Relaxed point defects in IrCo2Pd6Pt (P4/mmm)

Each is one defect in a periodic cell, named by the atoms that it adds and removes. Nearby atoms may have rearranged, and its site needn't be the most stable one. Unless it was free, the lattice is the bulk crystal's, which may come from another functional.

One interstitial H atom (Co16HIr8Pd48Pt8, net moment 59.2 μB), relaxed in r2SCAN with the lattice free:
81
Lattice="7.7557 0 0.0003 7.7557 7.7625 0.0003 -19.3883 -19.4062 18.9356" pbc="T T T"
Ir 3.87 1.938 0.266
Ir 7.749 5.819 0.267
Co 3.87 -0.209 1.669
Co 7.749 0.204 1.67
Co 6.019 1.938 1.675
Co 9.478 1.938 1.678
Co 7.749 3.672 1.67
Co 11.625 4.085 1.669
Co 9.897 5.819 1.675
Co 13.355 5.819 1.674
Pd -0.007 -1.943 3.257
Pd 3.871 1.938 3.258
Pd 1.932 -0.004 3.43
Pd 5.809 -0.003 3.426
Pd 5.809 3.879 3.426
Pd 9.688 3.88 3.43
Pd 3.87 -1.943 3.575
Pd 7.747 1.938 3.582
Pd 1.974 1.938 5.436
Pt -3.874 -3.898 5.475
Pt -0.015 -3.85 5.471
Pd -1.915 -1.943 5.457
Pd 1.9 -1.943 5.455
Pt -0.015 -0.037 5.471
Pt 3.881 0.012 5.475
Pd 5.774 1.938 5.454
Pd -0.03 -5.825 7.438
Pd -3.862 -5.825 7.478
Pd -1.946 -3.879 7.468
Pd 1.935 -3.863 7.46
Pd -0.01 -1.943 7.482
Pd 3.874 -1.943 7.454
Pd 1.935 -0.023 7.46
Pd 5.81 -0.007 7.468
H 1.845 -5.825 7.672
Pd -3.875 -7.774 9.466
Pd -0.015 -7.774 9.465
Pd -5.819 -5.825 9.493
Pd -1.945 -5.825 9.462
Pd -0.015 -3.875 9.465
Pd 3.881 -3.875 9.466
Pd 1.933 -1.943 9.462
Pd 5.811 -1.943 9.457
Pd -9.7 -11.645 11.446
Pd -5.823 -11.641 11.449
Pd -3.882 -9.706 11.43
Pd -5.823 -7.77 11.449
Pd -1.945 -7.766 11.446
Pd -0.011 -5.825 11.433
Pd -7.763 -9.706 11.462
Pd -3.879 -5.825 11.466
Pd -9.666 -13.587 13.449
Pd -5.857 -13.587 13.442
Pt -7.762 -11.669 13.422
Pt -3.883 -11.622 13.422
Pd -5.788 -9.706 13.449
Pd -1.978 -9.706 13.447
Pt -3.883 -7.789 13.422
Pt -0.007 -7.743 13.422
Pd -11.641 -13.587 15.319
Pd -7.762 -9.706 15.32
Pd -13.579 -15.527 15.469
Pd -9.701 -15.528 15.471
Pd -9.701 -11.646 15.471
Pd -5.823 -11.647 15.469
Pd -7.762 -13.587 15.638
Pd -3.884 -9.706 15.639
Co -17.247 -17.468 17.222
Co -13.787 -17.468 17.222
Co -15.517 -15.734 17.229
Co -11.641 -15.321 17.229
Co -13.37 -13.587 17.222
Co -9.911 -13.587 17.222
Co -11.641 -11.853 17.229
Co -7.761 -11.44 17.229
Ir -11.64 -17.468 18.633
Ir -7.762 -13.587 18.632
Ir -13.579 -15.528 18.917
Ir -9.701 -15.528 18.916
Ir -9.701 -11.646 18.916
Ir -5.823 -11.646 18.918
